Relaxed surfaces of TiZnCu3 (Pnma)

Miller indices refer to the conventional cell with roughly a = 4.6 Å, b = 4.3 Å, c = 13.2 Å. A slab's termination, or an adsorbate's site, needn't be the most stable one. Unless it was free, the lattice is the bulk crystal's, which may come from another functional.

A (104) slab (48 Cu, 16 Ti and 16 Zn atoms), relaxed in r2SCAN:
80
Lattice="4.3233 0 0 0 22.3396 0 0 0 25.4269" pbc="T T F"
Ti 1.081 2.078 7.584
Cu 1.081 4.657 7.773
Cu 3.242 0.631 7.943
Cu 1.081 7.237 7.999
Cu 3.242 3.346 8.133
Zn 3.242 5.858 8.152
Ti 1.081 9.908 8.342
Zn 3.242 8.402 8.391
Cu 1.081 12.543 8.496
Cu 1.081 15.054 8.635
Cu 3.242 11.194 8.825
Zn 1.081 17.67 8.785
Cu 3.242 13.648 9.149
Zn 1.081 20.235 9.126
Cu 1.081 0.372 9.347
Ti 3.242 16.147 9.456
Cu 3.242 18.795 9.627
Cu 1.081 3.121 9.806
Cu 3.242 21.375 9.901
Ti 1.081 5.752 10.045
Ti 3.242 1.674 10.101
Cu 1.081 8.341 10.308
Cu 3.242 4.331 10.491
Cu 1.081 11.029 10.555
Cu 3.242 7.017 10.738
Ti 1.081 13.707 10.707
Zn 3.242 9.571 10.805
Cu 1.081 16.226 11.027
Cu 1.081 18.738 11.127
Zn 3.242 12.137 11.258
Zn 1.081 21.391 11.457
Cu 3.242 14.838 11.646
Zn 1.081 1.646 11.839
Cu 3.242 17.337 11.816
Cu 1.081 4.204 12.095
Ti 3.242 19.846 12.103
Cu 3.242 0.183 12.275
Cu 1.081 6.842 12.393
Cu 3.242 2.803 12.553
Ti 1.081 9.479 12.652
Ti 3.242 5.449 12.775
Cu 1.081 12.125 12.874
Cu 3.242 8.086 13.034
Cu 1.081 14.745 13.151
Cu 3.242 10.724 13.332
Ti 1.081 17.422 13.324
Zn 3.242 13.282 13.587
Cu 1.081 19.93 13.611
Cu 1.081 0.09 13.781
Zn 3.242 15.877 13.97
Zn 1.081 2.791 14.169
Cu 3.242 18.53 14.3
Cu 3.242 21.041 14.4
Zn 1.081 5.357 14.622
Ti 3.242 1.221 14.72
Cu 1.081 7.911 14.689
Cu 3.242 3.899 14.872
Cu 1.081 10.597 14.936
Cu 3.242 6.588 15.119
Ti 1.081 13.254 15.326
Ti 3.242 9.176 15.382
Cu 1.081 15.892 15.526
Cu 3.242 11.807 15.621
Cu 1.081 18.472 15.8
Ti 1.081 21.121 15.971
Cu 3.242 14.556 16.08
Cu 1.081 1.28 16.278
Zn 3.242 17.032 16.301
Cu 1.081 3.734 16.602
Zn 3.242 19.597 16.642
Cu 3.242 22.213 16.792
Cu 3.242 2.385 16.931
Zn 1.081 6.527 17.036
Ti 3.242 5.02 17.085
Zn 1.081 9.07 17.275
Cu 1.081 11.582 17.294
Cu 3.242 7.691 17.428
Cu 1.081 14.297 17.484
Cu 3.242 10.271 17.654
Ti 3.242 12.85 17.843
